Relaxed structures from a DFT study of these cases:
- As in place of one Mo atom in the top plane of the stepped Mo(321) surface
- As in place of one Mo atom 0.7 Å below the stepped Mo(321) surface
- As in place of one Mo atom 2.3 Å below the stepped Mo(321) surface
- As in place of one Mo atom 4.0 Å below the stepped Mo(321) surface

They can include metastable forms, forms that only their symmetry keeps from distorting, and reference structures, such as a clean host or a free molecule. Many lattices were held, and may come from another functional. Learned potentials proposed many of the starting structures, and made any amorphous part.

A slab (1 As and 38 Mo atoms), relaxed in rev-vdW-DF2 with the first 12 atoms held:
39
Lattice="8.1806 0 0 -3.6358 6.802 0 0 0 23.6" pbc="T T F"
Mo 0.909 1.943 5.5
Mo 3.636 1.943 5.5
Mo 6.363 1.943 5.5
Mo 0 4.373 6.341
Mo 2.727 4.373 6.341
Mo 5.454 4.373 6.341
Mo 0 0 7.183
Mo 2.727 0 7.183
Mo 5.454 0 7.183
Mo -0.909 2.429 8.025
Mo 1.818 2.429 8.025
Mo 4.545 2.429 8.025
Mo -1.852 4.844 8.809
Mo 0.874 4.847 8.808
Mo 3.604 4.841 8.806
Mo 0.877 0.462 9.679
Mo 3.607 0.469 9.685
Mo 6.331 0.463 9.687
Mo -0.016 2.903 10.506
Mo 2.711 2.909 10.527
Mo 5.441 2.91 10.519
Mo -0.903 5.342 11.383
Mo 1.823 5.348 11.376
Mo 4.555 5.338 11.391
Mo 7.29 0.947 12.236
Mo 1.826 0.952 12.23
Mo 4.558 0.968 12.23
Mo 0.886 3.394 13.039
Mo 3.622 3.394 13.041
Mo 6.347 3.374 13.008
Mo -2.748 5.778 13.942
Mo -0.009 5.833 13.931
Mo 2.69 5.809 13.919
Mo -0.038 1.437 14.603
Mo 2.652 1.453 14.617
Mo 5.394 1.451 14.643
Mo 1.692 3.826 15.327
Mo 4.457 3.827 15.347
As -1.059 3.881 15.55

A slab (1 As and 38 Mo atoms), relaxed in rev-vdW-DF2 with the first 12 atoms held:
39
Lattice="8.1806 0 0 -3.6358 6.802 0 0 0 23.6" pbc="T T F"
Mo 0.909 1.943 5.5
Mo 3.636 1.943 5.5
Mo 6.363 1.943 5.5
Mo 0 4.373 6.341
Mo 2.727 4.373 6.341
Mo 5.454 4.373 6.341
Mo 0 0 7.183
Mo 2.727 0 7.183
Mo 5.454 0 7.183
Mo -0.909 2.429 8.025
Mo 1.818 2.429 8.025
Mo 4.545 2.429 8.025
Mo -1.849 4.849 8.804
Mo 0.878 4.851 8.813
Mo 3.599 4.851 8.815
Mo 0.883 0.463 9.676
Mo 3.609 0.464 9.692
Mo 6.343 0.476 9.682
Mo -0.014 2.918 10.517
Mo 2.712 2.915 10.51
Mo 5.436 2.91 10.511
Mo -0.907 5.347 11.384
Mo 1.825 5.337 11.406
Mo 4.554 5.338 11.378
Mo 1.819 0.98 12.218
Mo 4.552 0.966 12.217
Mo 7.277 0.951 12.208
Mo 0.909 3.389 13.047
Mo 3.639 3.399 13.04
Mo 6.371 3.381 13.011
Mo -2.735 5.811 13.925
Mo -0.054 5.809 13.944
Mo 2.688 5.82 13.955
Mo 2.674 1.424 14.613
Mo 5.352 1.472 14.615
As -0.134 1.22 14.877
Mo -0.982 3.772 15.322
Mo 1.782 3.77 15.353
Mo 4.478 3.838 15.372

A slab (1 As and 38 Mo atoms), relaxed in rev-vdW-DF2 with the first 12 atoms held:
39
Lattice="8.1806 0 0 -3.6358 6.802 0 0 0 23.6" pbc="T T F"
Mo 0.909 1.943 5.5
Mo 3.636 1.943 5.5
Mo 6.363 1.943 5.5
Mo 0 4.373 6.341
Mo 2.727 4.373 6.341
Mo 5.454 4.373 6.341
Mo 0 0 7.183
Mo 2.727 0 7.183
Mo 5.454 0 7.183
Mo -0.909 2.429 8.025
Mo 1.818 2.429 8.025
Mo 4.545 2.429 8.025
Mo -1.853 4.845 8.813
Mo 0.877 4.848 8.799
Mo 3.601 4.845 8.806
Mo 0.882 0.462 9.671
Mo 3.605 0.458 9.672
Mo 6.337 0.46 9.683
Mo -0.001 2.903 10.52
Mo 2.72 2.906 10.504
Mo 5.433 2.898 10.508
Mo 1.826 5.341 11.372
Mo 4.546 5.347 11.385
Mo -0.886 5.367 11.36
Mo 1.835 0.948 12.225
Mo 4.548 0.959 12.22
Mo 7.288 0.95 12.196
As -1.796 3.417 12.999
Mo 0.939 3.392 13.033
Mo 3.608 3.393 13.031
Mo -2.772 5.829 13.92
Mo 2.696 5.827 13.936
Mo -0.009 5.794 13.959
Mo -0.064 1.445 14.589
Mo 5.345 1.415 14.587
Mo 2.618 1.419 14.66
Mo 4.468 3.821 15.314
Mo 1.786 3.817 15.428
Mo -0.838 3.885 15.37

A slab (1 As and 38 Mo atoms), relaxed in rev-vdW-DF2 with the first 12 atoms held:
39
Lattice="8.1806 0 0 -3.6358 6.802 0 0 0 23.6" pbc="T T F"
Mo 0.909 1.943 5.5
Mo 3.636 1.943 5.5
Mo 6.363 1.943 5.5
Mo 0 4.373 6.341
Mo 2.727 4.373 6.341
Mo 5.454 4.373 6.341
Mo 0 0 7.183
Mo 2.727 0 7.183
Mo 5.454 0 7.183
Mo -0.909 2.429 8.025
Mo 1.818 2.429 8.025
Mo 4.545 2.429 8.025
Mo 0.868 4.847 8.805
Mo 3.589 4.833 8.789
Mo -1.849 4.854 8.801
Mo 0.891 0.485 9.677
Mo 3.607 0.473 9.672
Mo 6.326 0.467 9.682
Mo -0.025 2.901 10.517
Mo 2.704 2.915 10.521
Mo 5.44 2.905 10.515
As 4.538 5.338 11.33
Mo -0.892 5.34 11.381
Mo 1.778 5.342 11.369
Mo 1.824 0.963 12.219
Mo 4.547 0.963 12.227
Mo 7.268 0.964 12.229
Mo 0.9 3.397 13.055
Mo 3.617 3.373 13.05
Mo 6.368 3.364 13.063
Mo -2.769 5.817 13.874
Mo -0.053 5.81 13.93
Mo 2.661 5.815 13.91
Mo -0.087 1.423 14.625
Mo 2.649 1.439 14.638
Mo 5.349 1.414 14.656
Mo -0.98 3.849 15.375
Mo 1.765 3.855 15.372
Mo 4.501 3.855 15.36
